Relaxed structures: amorphous Hf67Sc33 oxynitride with 34% N

A learned potential made each cell by melting and quenching, and DFT then relaxed it at 0 K.

A cell of the glass, with its volume free (Hf26N21O40Sc13), relaxed in r2SCAN+rVV10:
100
Lattice="10.7707 0 0 0 10.7707 0 0 0 10.7707" pbc="T T T"
Hf 0.678 4.318 0.05
O 9.449 9.28 0.092
O 5.463 6.888 0.34
N 9.47 4.195 0.43
O 8.113 7.06 0.429
N 2.767 8.143 0.48
N 6.158 9.668 0.465
N 2.986 0.887 0.585
O 2.36 5.12 0.845
N 0.04 6.453 0.785
N 5.95 2.602 0.899
Hf 3.321 3.198 0.932
Hf 5.722 4.968 0.915
Sc 10.123 0.171 1.025
Hf 5.097 0.701 0.99
Hf 8.07 2.877 1.018
Sc 7.745 8.797 1.547
Sc 4.549 8.334 1.602
O 1.322 2.86 1.739
Hf 1.852 6.847 1.708
Hf 9.012 5.717 1.855
O 9.224 1.705 2.057
N 7.27 4.591 2.32
N 4.404 4.499 2.354
O 0.639 10.478 2.443
Hf 2.391 0.704 2.57
O 4.005 1.976 2.615
O 8.811 10.073 2.578
O 6.295 0.845 2.924
N 3.728 9.968 2.919
O 3.495 7.182 3.033
O 6.198 8.479 3.059
Hf 5.686 2.995 3.246
O 9.947 4.756 3.426
N 8.98 7.288 3.373
O 0.939 7.837 3.377
Sc 0.667 3.374 3.515
Sc 10.263 9.268 3.723
Sc 8.38 0.966 3.785
O 1.606 5.209 3.828
Sc 3.654 5.328 4.056
Sc 7.012 6.807 4.089
Hf 5.376 10.157 4.161
Sc 2.648 8.587 4.399
O 1.881 1.907 4.471
Hf 10.68 6.34 4.467
O 10.019 2.368 4.64
O 7.314 2.52 4.766
N 4.675 3.681 4.915
O 9.544 10.639 5.058
O 7.082 10.699 5.242
O 5.019 6.322 5.316
O 1.292 9.892 5.291
N 7.602 5.327 5.449
O 4.694 0.934 5.501
O 4.32 8.99 5.494
Hf 8.882 3.627 5.829
O 7.153 8.055 5.809
Sc 0.341 1.122 5.924
Hf 3.308 2.385 5.98
O 1.576 7.232 5.954
O 9.775 8.098 6.096
N 10.121 5.365 6.288
Hf 5.866 4.632 6.358
Hf 6.41 1.603 6.477
Hf 8.326 9.717 6.524
O 2.326 4.212 6.697
Sc 5.292 7.762 6.682
Hf 8.451 6.647 6.817
Hf 0.817 8.96 7.08
O 9.912 2.353 7.237
O 2.005 1.427 7.269
N 7.37 3.351 7.349
Hf 1.098 5.736 7.406
N 4.781 2.937 7.544
O 10.16 10.319 7.491
O 6.211 6.171 7.712
N 7.394 0.318 7.8
O 7.619 8.433 8.35
O 2.228 9.741 8.439
O 3.009 6.09 8.477
Hf 3.342 4.055 8.623
N 0.741 7.535 8.629
Sc 9.31 1.078 8.65
O 4.857 8.452 8.657
O 8.781 6.265 8.802
O 0.162 4.716 8.927
Sc 8.871 4.13 9.112
Hf 6.119 10.029 9.206
Hf 2.821 7.974 9.291
Hf 2.086 0.963 9.44
Hf 6.053 2.747 9.382
Hf 6.794 6.855 9.541
N 5.092 0.904 9.59
N 2.097 3.007 9.824
N 8.144 2.23 9.866
O 0.181 0.792 9.989
O 7.036 4.817 9.954
Hf 9.982 7.514 10.066
N 4.557 4.096 10.185

A cell of the glass, with its volume free (Hf27N21O42Sc13), relaxed in r2SCAN+rVV10:
103
Lattice="10.8056 0 0 0 10.8056 0 0 0 10.8056" pbc="T T T"
O 7.209 0.132 0.06
Sc 8.639 7.56 0.132
Hf 5.871 9.293 0.301
N 4.668 4.915 0.377
Hf 3.846 6.77 0.457
O 9.632 9.534 0.614
Hf 2.925 0.411 0.683
O 10.602 7.01 0.744
O 8.253 5.493 0.759
Sc 7.808 1.885 1.14
Hf 0.28 2.288 1.07
O 2.268 7.862 1.252
O 7.381 8.395 1.42
O 4.623 10.392 1.418
N 2.566 2.412 1.63
N 10.734 4.213 1.713
O 4.88 7.959 1.732
Hf 3.84 4.078 2.011
N 9.927 1.07 2.363
Hf 8.746 9.881 2.433
O 2.164 10.64 2.637
O 7.243 0.523 2.652
O 7.616 3.296 2.73
Sc 8.954 4.931 2.715
Hf 0.836 7.348 2.656
N 2.553 5.477 2.767
Sc 6.29 7.286 3.091
Sc 3.699 9.129 3.079
O 5.232 5.444 3.179
N 10.372 8.82 3.315
O 4.679 2.855 3.392
Hf 3.155 1.567 3.673
Hf 0.901 4.323 3.685
Hf 0.354 0.037 3.821
N 10.535 6.165 3.872
O 7.852 6.268 3.861
O 7.456 8.862 3.943
Hf 8.752 1.955 4.068
O 2.241 8.012 4.118
N 1.177 2.117 4.199
N 9.755 3.745 4.236
Sc 6.17 3.96 4.242
O 4.809 7.855 4.305
Hf 6.387 10.652 4.388
N 4.303 10.761 4.394
Hf 3.646 6.16 4.587
N 9.107 10.75 4.552
Hf 9.206 7.533 4.715
O 6.813 1.796 4.962
O 2 5.089 5.397
O 4.843 4.896 5.632
O 3.292 2.14 5.71
O 7.319 4.205 5.949
N 0.865 10.628 5.906
Sc 1.83 8.62 6.011
Hf 9.458 4.242 6.131
N 9.352 2.068 6.191
Hf 1.206 2.02 6.279
O 5.976 10.264 6.307
O 8.932 6.267 6.446
Hf 9.581 0.041 6.543
Hf 4.167 0.501 6.624
O 0.44 7.356 6.603
O 8.785 8.831 6.646
O 3.147 7.042 6.73
Sc 7.344 2.282 6.949
N 0.424 3.819 7.158
Sc 4.448 3.753 7.203
Hf 1.622 5.614 7.406
Hf 7.016 5.792 7.438
O 5.962 7.589 7.373
O 3.117 9.613 7.37
N 5.359 1.894 7.596
Hf 7.007 9.413 7.807
O 2.503 1.462 7.908
O 8.455 3.711 8.121
Hf 9.664 7.457 8.06
N 7.843 0.494 8.156
N 10.569 0.797 8.297
O 2.893 4.32 8.313
Hf 4.221 8.079 8.317
N 5.747 4.708 8.469
Hf 10.053 2.69 8.731
Sc 1.523 10.627 8.652
O 0.042 9.038 8.929
O 0.315 6.276 9.004
N 8.163 6.321 9.091
N 5.374 9.899 9.073
O 8.275 8.828 9.334
Hf 5.904 1.163 9.427
O 2.833 7.03 9.459
Sc 2.535 2.779 9.577
Hf 9.237 10.722 9.786
O 0.641 3.594 9.995
O 5.304 7.535 10.096
O 4.067 1.539 10.216
O 2.473 9.663 10.183
Hf 6.544 4.791 10.29
Sc 1.193 8.006 10.269
O 1.354 1.136 10.398
O 6.656 2.803 10.55
N 9.394 1.911 10.585
Sc 10.288 5.146 10.743

A cell of the glass, with its volume free (Hf26N21O40Sc13), relaxed in r2SCAN+rVV10:
100
Lattice="10.861 0 0 0 10.861 0 0 0 10.861" pbc="T T T"
Sc 5.237 9.077 0.081
O 5.294 6.892 0.228
N 3.025 2.387 0.456
O 8.413 7.451 0.644
N 5.904 4.199 0.835
N 3.388 9.76 0.805
Hf 2.141 0.601 1.022
Hf 10.136 2.984 1.12
Hf 2.177 4.32 1.064
O 8.574 4.332 1.092
O 0.206 6.47 1.188
N 3.008 6.22 1.327
Sc 9.641 10.788 1.3
O 0.255 1.262 1.55
O 8.437 1.701 1.644
Hf 4.788 2.437 1.675
N 0.216 9.279 1.678
Sc 2.001 7.977 1.787
O 5.5 0.53 1.951
N 5.833 8.652 2.047
Hf 4.837 6.771 2.288
O 0.591 3.954 2.392
Hf 7.721 7.935 2.429
Hf 7.155 4.26 2.611
O 3.329 3.727 2.714
O 8.539 9.858 2.738
O 2.806 0.614 3.006
Sc 7.23 0.813 3.041
Sc 10.682 5.813 3.025
Hf 4.445 9.93 2.981
N 6.657 6.156 3.21
N 6.122 2.645 3.32
N 3.567 8.044 3.303
N 9.232 7.159 3.612
O 1.05 7.359 3.702
Hf 10.436 8.871 3.67
O 8.829 4.3 3.84
Sc 1.988 3.707 4.255
O 5.991 10.584 4.493
O 0.621 2.066 4.618
Hf 2.008 0.674 4.847
O 8.302 1.403 4.87
O 0.262 4.758 4.908
O 3.519 10.052 5.023
Sc 9.681 2.977 5.148
Hf 8.473 5.922 5.142
Hf 2.539 8.135 5.094
N 0.955 9.652 5.115
Hf 5.336 2.093 5.154
O 9.196 9.385 5.279
N 3.295 2.324 5.453
O 2.747 5.335 5.515
N 5.65 3.806 5.979
Hf 7.892 10.638 6.056
N 9.839 6.899 6.342
O 4.316 7.942 6.324
Hf 4.961 9.938 6.449
O 6.012 0.882 6.738
N 8.935 4.173 6.686
Hf 0.811 5.645 6.664
O 7.168 6.224 6.709
Hf 3.732 4.095 6.802
O 1.503 7.533 6.806
Hf 10.606 8.865 6.784
N 6.736 9.117 7.156
Hf 6.968 4.128 7.473
O 1.822 4.096 7.578
Hf 5.605 7.229 7.735
N 9.098 10.567 7.667
O 0.237 2.138 8.049
Hf 8.892 6.361 8.119
O 0.882 9.946 8.071
O 3.973 10.577 8.061
N 5.085 5.239 8.307
O 3.94 2.574 8.439
O 10.688 5.514 8.507
O 6.838 2.504 8.614
Sc 9.955 3.675 8.737
Sc 5.409 1.023 8.807
O 9.71 8.063 8.84
Hf 7.929 9.334 8.938
Hf 10.514 0.489 8.954
O 7.182 7.374 9.136
O 4.301 8.178 9.126
Sc 1.968 2.746 9.221
N 8.074 4.748 9.323
Sc 2.511 9.592 9.251
Hf 4.7 3.855 9.845
O 1.519 0.557 9.944
O 6.452 10.311 9.856
N 2.886 4.688 9.977
O 9.374 2.078 10.1
Hf 3.289 6.658 10.192
N 1.651 7.936 10.23
O 9.472 10.053 10.343
Sc 7.493 2.819 10.539
O 0.525 3.608 10.55
O 5.568 1.978 10.619
Sc 7.188 5.935 10.764
Hf 10.572 7.991 10.856

A cell of the glass, with its volume free (Hf26N21O40Sc13), relaxed in r2SCAN+rVV10:
100
Lattice="10.8811 0 0 0 10.8811 0 0 0 10.8811" pbc="T T T"
O 9.05 1.501 0.112
Sc 5.22 1.052 0.335
Hf 5.089 4.147 0.292
Sc 1.616 0.06 0.415
O 4.53 8.402 0.572
O 10.242 10.188 0.572
Hf 7.943 3.197 0.718
Hf 2.223 4.99 0.916
Hf 10.086 5.45 0.947
O 3.519 0.377 1.098
O 6.828 7.546 1.533
N 6.023 2.543 1.609
N 10.229 7.487 1.595
O 0.783 1.41 1.857
O 3.186 3.466 1.925
N 8.431 4.796 1.937
Sc 8.49 8.697 1.909
Hf 9.761 0.584 2.045
O 5.478 5.226 2.136
N 0.435 4.384 2.235
Hf 4.616 7.222 2.215
N 2.701 6.593 2.266
O 8.704 2.238 2.515
Hf 1.149 7.777 2.692
N 8.005 10.568 2.841
O 2.023 9.553 2.876
Sc 3.673 10.708 2.966
Hf 1.612 2.823 3.139
Hf 7.32 6.163 3.06
Sc 4.805 3.477 3.237
O 4.78 9.118 3.227
O 10.474 10.278 3.544
Hf 9.432 3.767 3.597
Sc 7.06 1.339 3.659
O 4.895 1.43 3.988
O 5.681 6.876 4.031
N 8.269 7.973 3.951
O 2.266 0.868 4.202
N 8.599 5.342 4.524
Sc 6.245 8.682 4.488
O 0.162 3.001 4.582
N 0.751 7.736 4.658
Sc 1.149 10.078 4.722
N 2.891 3.545 4.813
O 5.684 4.284 4.85
Hf 8.954 9.878 4.86
N 8.124 2.717 5.041
Hf 9.715 6.912 5.363
N 7.279 0.022 5.587
Hf 3.568 1.523 5.683
O 10.104 0.413 6.029
Hf 7.389 4.491 5.952
Hf 4.025 4.64 6.241
Hf 1.09 3.643 6.308
O 3.684 6.689 6.321
N 9.465 8.593 6.389
O 4.297 10.73 6.423
O 0.445 5.833 6.535
Hf 1.833 7.465 6.483
O 6.179 8.406 6.471
O 1.585 9.493 6.647
Hf 8.443 1.546 6.713
O 1.842 1.772 6.902
O 8.39 6.129 6.994
O 4.458 2.706 7.074
Hf 6.093 10.354 7.157
O 5.769 5.001 7.368
O 7.925 3.447 7.637
N 2.466 4.421 7.631
Sc 5.443 7.036 7.673
Sc 0.405 10.845 7.779
O 10.718 3.56 7.914
O 6.792 1.182 8.031
Hf 8.674 7.943 8.144
Sc 5.972 3.005 8.446
O 9.553 1.095 8.494
O 1.841 7.197 8.509
O 7.434 9.57 8.527
Hf 0.793 5.4 8.826
Hf 2.679 2.619 8.874
O 4.604 8.328 8.916
O 10.154 9.46 8.898
Sc 8.225 5.126 8.974
O 6.974 6.971 9.058
N 9.868 6.619 9.296
N 1.318 1.033 9.496
Hf 10.584 2.524 9.706
N 4.463 2.511 9.919
Hf 8.597 10.633 9.909
N 1.45 3.774 10.108
N 6.759 4.119 10.111
Hf 3.164 7.612 10.157
N 9.468 4.109 10.379
Sc 6.343 8.478 10.417
Hf 10.665 8.174 10.505
N 3.831 5.712 10.645
O 8.474 8.662 10.642
O 6.657 10.607 10.729
O 1.05 6.342 10.777
O 1.698 8.934 10.831

A cell of the glass, with its volume free (Hf27N21O42Sc13), relaxed in r2SCAN+rVV10:
103
Lattice="10.8798 0 0 0 10.8798 0 0 0 10.8798" pbc="T T T"
N 9.438 3.457 0.153
N 3.943 5.837 0.155
N 1.058 5.802 0.331
Hf 7.624 4.606 0.588
O 2.838 3.525 0.707
Hf 9.607 1.486 0.939
N 6.271 2.987 0.934
O 9.268 6.005 1.099
O 3.184 8.355 1.124
Hf 7.509 9.523 1.08
O 0.441 8.665 1.187
O 2.408 0.173 1.415
Hf 10.738 4.563 1.427
Sc 4.603 4.294 1.547
O 5.892 8.33 1.607
O 0.354 2.515 1.818
Hf 2.424 6.423 1.895
Sc 2.464 2.1 2.09
O 6.7 5.513 2.24
O 9.425 10.554 2.186
O 6.738 0.05 2.37
O 8.407 8.303 2.383
Sc 6.208 1.977 2.839
O 8.659 1.994 2.791
Hf 2.811 9.629 2.816
O 1.192 5.051 2.98
N 3.993 5.717 3.025
Hf 8.442 6.392 3.014
Sc 10.488 8.885 3.005
N 4.282 2.845 3.187
O 9.533 4.505 3.278
Sc 5.539 7.103 3.275
O 1.815 7.789 3.332
Hf 10.506 2.595 3.798
O 10.152 7.092 3.783
O 3.839 0.126 3.938
Hf 8.211 0.071 3.891
O 1.549 1.933 3.919
O 4.195 8.495 3.916
O 1.132 10.104 3.931
Hf 4.211 4.363 4.639
Sc 10.835 5.482 4.725
N 7.175 6.762 4.667
O 6.889 1.394 4.756
O 9.808 1.062 4.932
O 9.492 9.472 4.899
O 6.955 9.584 4.872
Sc 2.987 1.491 5.163
Hf 2.581 7.568 5.237
Sc 4.997 9.955 5.209
O 5.983 3.977 5.406
N 10.813 3.521 5.606
O 4.116 6.229 5.675
Hf 0.332 10.356 5.816
Hf 8.159 8.239 5.875
O 3.1 3.343 5.983
O 1.41 6.004 6.008
Hf 7.563 5.201 6.129
N 9.36 6.32 6.336
N 1.065 8.581 6.461
N 3.769 8.749 6.462
Sc 6.388 2.195 6.55
O 1.886 0.653 6.689
Hf 9.602 2.206 6.67
N 4.799 0.599 6.864
N 8.066 3.388 6.993
Sc 1.453 4.068 7.056
Hf 4.773 7.175 7.336
O 6.527 8.551 7.347
N 10.3 0.348 7.555
Hf 0.029 7.091 7.553
N 6.598 6.06 7.697
O 9.077 8.655 7.773
Sc 2.428 9.27 7.99
N 7.452 0.595 8.242
O 10.619 2.982 8.223
Hf 5.834 10.255 8.335
Hf 3.791 1.621 8.407
O 5.33 2.933 8.448
O 3.841 5.629 8.366
O 0.935 5.453 8.479
Hf 0.828 1.319 8.747
N 2.283 2.969 8.781
Sc 9.289 4.283 8.968
O 4.201 8.423 9.016
Hf 9.13 10.422 9.046
Hf 5.689 4.937 9.129
Hf 7.642 7.496 9.079
O 2.448 0.07 9.215
O 9.413 6.386 9.216
N 0.894 8.373 9.295
N 7.398 3.865 9.542
O 5.04 0.702 9.749
Hf 2.441 4.843 9.911
Hf 6.69 1.967 9.989
O 6.509 9.086 10.03
N 10.732 0.453 10.327
N 6.588 6.324 10.413
O 8.918 8.733 10.454
Hf 10.62 7.398 10.662
O 8.019 0.541 10.826
Sc 1.437 9.955 10.825
Hf 4.839 7.71 10.868

A cell of the glass, with its volume free (Hf26N21O40Sc13), relaxed in r2SCAN+rVV10:
100
Lattice="10.8808 0 0 0 10.8808 0 0 0 10.8808" pbc="T T T"
O 0.873 8.507 0.1
Sc 10.208 1.539 0.159
Hf 8.286 3.881 0.305
O 9.249 10.718 0.361
N 4.018 2.116 0.995
O 1.591 5.485 0.995
Sc 7.974 6.996 1.039
O 5.355 10.719 1.041
N 9.594 5.373 1.146
O 0.941 2.485 1.234
O 3.841 8.038 1.219
O 7.57 9.187 1.194
Hf 5.05 3.8 1.26
O 2.466 0.149 1.637
O 9.135 2.584 1.654
Sc 1.898 9.109 1.685
Hf 5.665 8.76 1.841
Hf 0.069 4.052 2.245
O 6.91 4.109 2.178
Hf 9.181 9.982 2.251
Hf 4.226 0.676 2.599
O 9.319 7.927 2.572
N 6.686 7.141 2.699
N 0.264 10.004 2.807
Sc 2.748 6.011 2.947
O 4.293 4.498 3.006
Hf 7.597 2.268 3.094
Sc 1.22 0.96 3.209
O 2.105 7.931 3.356
N 8.23 0.364 3.538
N 4.971 9.697 3.497
N 1.176 5.017 3.641
N 5.719 1.633 3.698
Sc 6.03 5.5 3.688
O 2.874 2.01 3.886
N 10.858 2.487 3.935
Hf 8.312 7.466 4.246
O 4.337 6.626 4.465
Hf 0.643 9.005 4.622
N 2.317 10.238 4.722
Sc 4.471 2.941 4.794
O 8.125 3.023 4.777
O 7.822 5.704 4.913
Hf 3.807 8.624 4.879
Hf 6.437 10.757 4.865
Hf 1.329 3.584 5.065
O 7.342 8.921 5.186
Sc 9.495 1.47 5.308
O 5.803 4.357 5.466
N 9.89 7.892 5.576
O 10.425 10.547 5.601
O 3.174 4.189 5.878
O 1.844 7.658 5.994
N 4.719 10.149 6.191
Hf 2.796 0.303 6.411
N 7.756 0.428 6.385
Hf 7.756 4.232 6.409
Sc 4.56 5.687 6.414
O 4.251 1.859 6.497
O 1.578 2.035 6.627
O 0.613 4.626 6.649
Hf 8.909 9.604 6.642
Sc 0.073 6.614 6.761
O 4.374 7.673 6.868
O 9.366 2.731 6.994
O 9.157 5.38 7.589
Hf 3.066 2.94 7.694
O 6.425 5.701 7.653
O 6.812 3.099 7.858
Hf 2.557 8.207 7.862
Hf 5.622 9.421 7.861
N 1.873 10.117 7.9
O 7.484 8.503 7.95
Sc 8.06 1.408 8.208
O 4.026 4.623 8.251
O 0.488 7.846 8.296
Hf 10.626 3.751 8.357
N 9.397 10.39 8.544
Sc 7.981 6.669 8.67
O 4.161 8.969 9.101
N 6.574 10.855 9.145
O 3.792 1.546 9.189
Hf 5.875 4.384 9.163
Hf 0.311 9.706 9.224
N 1.691 3.194 9.336
O 2.716 6.8 9.322
O 0.345 5.421 9.388
N 9.348 2.839 9.745
Hf 7.987 9.496 10.021
Hf 2.443 5.012 10.087
O 7.364 5.428 10.183
N 9.122 7.69 10.176
O 0.88 0.442 10.304
Hf 5.398 1.128 10.368
Sc 4.437 7.356 10.351
O 6.336 7.91 10.464
N 6.406 2.892 10.635
Hf 2.332 1.713 10.749
N 4.454 5.146 10.772
Hf 10.777 6.696 10.822
